Relaxed surfaces of ScZrTa2N4 (P-3m1)

Miller indices refer to the conventional cell with roughly a = 3.1 Å, c = 10.7 Å. A slab's termination, or an adsorbate's site, needn't be the most stable one. Unless it was free, the lattice is the bulk crystal's, which may come from another functional.

A (10-10) slab (16 N, 4 Sc, 8 Ta and 4 Zr atoms), relaxed in r2SCAN:
32
Lattice="3.0574 0 0 0 10.8582 0 0 0 26.4739" pbc="T T F"
Ta 1.529 8.141 7.768
N 0 6.808 8.368
N 0 9.509 8.41
Zr 1.529 5.478 9.303
Sc 1.529 10.83 9.278
N 0 1.314 10.126
N 0 4.032 10.066
Ta 0 8.173 10.25
Ta 1.529 2.691 10.94
N 1.529 9.535 11.046
N 1.529 6.861 11.065
Sc 0 0.012 11.916
Zr 0 5.411 11.937
N 1.529 1.322 12.753
N 1.529 3.938 12.766
Ta 1.529 8.214 12.869
Ta 0 2.644 13.605
N 0 6.92 13.708
N 0 9.537 13.721
Zr 1.529 5.447 14.537
Sc 1.529 10.846 14.558
N 0 1.323 15.428
N 0 3.997 15.408
Ta 0 8.167 15.534
Ta 1.529 2.685 16.224
N 1.529 9.544 16.348
N 1.529 6.826 16.408
Sc 0 0.028 17.196
Zr 0 5.38 17.171
N 1.529 1.349 18.064
N 1.529 4.05 18.106
Ta 0 2.717 18.705

A (01-11) slab (32 N, 8 Sc, 16 Ta and 8 Zr atoms), relaxed in r2SCAN:
64
Lattice="6.1149 0 0 -1.5287 11.1764 0 0 0 25.2898" pbc="T T F"
Zr 0 5.076 7.579
Ta 1.51 8.132 7.983
Ta 4.604 8.132 7.983
N 0.001 9.646 8.238
N 3.056 9.651 8.258
N 1.459 4.033 8.665
N 4.655 4.032 8.666
Sc 1.532 11.111 8.802
Sc 4.583 11.104 8.808
N 0 7.043 8.893
N 3.057 7.096 8.933
N 1.524 1.434 9.337
N 4.591 1.432 9.335
Ta 0 2.939 9.826
Ta 3.057 3.018 9.765
Zr 1.537 5.837 9.888
Zr 4.578 5.837 9.887
Ta 0 8.774 10.389
Ta 3.057 8.802 10.389
N 1.522 10.3 10.843
N 4.592 10.3 10.846
N 3.057 4.709 11.204
N 0 4.753 11.227
Sc 1.533 0.622 11.362
Sc 4.582 0.617 11.364
N 1.51 7.685 11.515
N 4.604 7.685 11.515
N 3.058 2.124 11.85
N 0 2.124 11.87
Ta 1.534 3.622 12.369
Ta 4.581 3.622 12.368
Zr 3.057 6.519 12.598
Zr 0 6.539 12.691
Ta 1.523 9.436 12.921
Ta 4.592 9.436 12.921
N 0 10.935 13.44
N 3.058 10.934 13.42
N 1.547 5.373 13.774
N 4.568 5.373 13.774
Sc 0.004 1.265 13.926
Sc 3.053 1.26 13.928
N 0 8.349 14.086
N 3.058 8.305 14.062
N 1.535 2.758 14.447
N 4.58 2.759 14.444
Ta 0 4.256 14.901
Ta 3.057 4.285 14.901
Zr 1.521 7.222 15.402
Zr 4.594 7.222 15.403
Ta 0 10.04 15.525
Ta 3.057 10.119 15.464
N 3.062 0.448 15.953
N -0.005 0.45 15.955
N 0 5.963 16.356
N 3.057 6.016 16.397
Sc 1.525 1.947 16.487
Sc 4.589 1.954 16.481
N 1.598 9.026 16.625
N 4.517 9.026 16.624
N 0.001 3.408 17.032
N 3.057 3.412 17.052
Ta 1.547 4.926 17.306
Ta 4.568 4.926 17.306
Zr 3.057 7.982 17.711

A (10-11) slab (32 N, 8 Sc, 16 Ta and 8 Zr atoms), relaxed in r2SCAN:
64
Lattice="3.0574 0 0 0 22.3528 0 0 0 25.2898" pbc="T T F"
Sc 0 22.316 7.674
Ta 0 8.196 7.871
Ta 1.529 19.641 7.996
N 1.529 6.762 8.149
N 0 18.156 8.194
N 1.529 1.07 8.745
Zr 0 5.274 8.776
N 1.529 9.373 8.785
N 0 12.546 8.832
Zr 1.529 16.684 8.758
N 0 20.695 9.105
N 1.529 3.729 9.237
N 0 15.162 9.23
Sc 0 10.707 9.691
Ta 1.529 13.487 9.727
Ta 0 2.227 9.841
Sc 1.529 21.753 10.227
Ta 1.529 7.691 10.292
Ta 0 18.959 10.432
N 0 6.204 10.79
N 1.529 17.43 10.831
N 1.529 11.698 11.093
N 0 0.472 11.346
Zr 0 15.831 11.349
Zr 1.529 4.617 11.356
N 0 8.807 11.383
N 1.529 20.005 11.637
N 1.529 14.275 11.836
N 0 3.026 11.89
Ta 0 12.767 12.32
Ta 1.529 1.564 12.449
Sc 1.529 9.96 12.436
Ta 0 7.103 12.841
Sc 0 21.06 12.853
Ta 1.529 18.253 12.97
N 1.529 5.641 13.4
N 0 16.745 13.453
N 0 11.015 13.653
Zr 0 4.05 13.933
N 1.529 8.195 13.944
Zr 1.529 15.189 13.941
N 1.529 22.213 13.906
N 0 19.322 14.197
N 1.529 2.463 14.5
N 0 13.59 14.459
Ta 1.529 12.061 14.858
Ta 0 0.977 14.998
Sc 0 9.267 15.063
Ta 1.529 6.44 15.448
Ta 0 17.533 15.562
Sc 1.529 20.313 15.599
N 0 4.938 16.053
N 1.529 15.858 16.06
N 1.529 10.325 16.185
Zr 1.529 3.393 16.513
N 0 7.598 16.545
Zr 0 14.336 16.531
N 1.529 18.474 16.458
N 0 21.647 16.505
N 0 1.905 17.14
N 1.529 12.864 17.096
Ta 0 11.379 17.294
Ta 1.529 0.471 17.419
Sc 1.529 8.704 17.615

A (10-12) slab (20 N, 5 Sc, 10 Ta and 5 Zr atoms), relaxed in r2SCAN:
40
Lattice="3.0574 0 0 0 12.0808 0 0 0 27.2671" pbc="T T F"
N 0 7.566 7.716
N 1.529 4.327 8.609
Ta 0 5.919 8.669
Sc 1.529 8.618 8.66
N 1.529 1.045 8.809
Zr 0 2.686 8.832
Ta 0 11.659 9.392
N 1.529 6.675 9.956
N 0 9.501 10.22
Ta 1.529 4.655 10.933
N 0 3.08 11.02
Zr 1.529 1.402 11.136
Sc 0 7.523 11.232
N 0 11.822 11.492
Ta 1.529 10.239 11.629
N 0 5.473 12.286
N 1.529 8.28 12.637
Ta 0 3.474 13.257
N 1.529 1.898 13.422
Zr 0 0.237 13.634
Sc 1.529 6.277 13.634
N 1.529 10.656 13.845
Ta 0 9.08 14.01
N 1.529 4.275 14.63
N 0 7.082 14.982
Ta 1.529 2.315 15.638
N 0 0.733 15.775
Sc 0 5.032 16.035
Zr 1.529 11.153 16.131
N 0 9.475 16.247
Ta 1.529 7.899 16.334
N 0 3.054 17.047
N 1.529 5.879 17.311
Ta 0 0.896 17.875
Zr 0 9.868 18.435
N 1.529 11.51 18.458
Sc 1.529 3.936 18.607
Ta 0 6.636 18.598
N 1.529 8.228 18.659
N 0 4.989 19.552
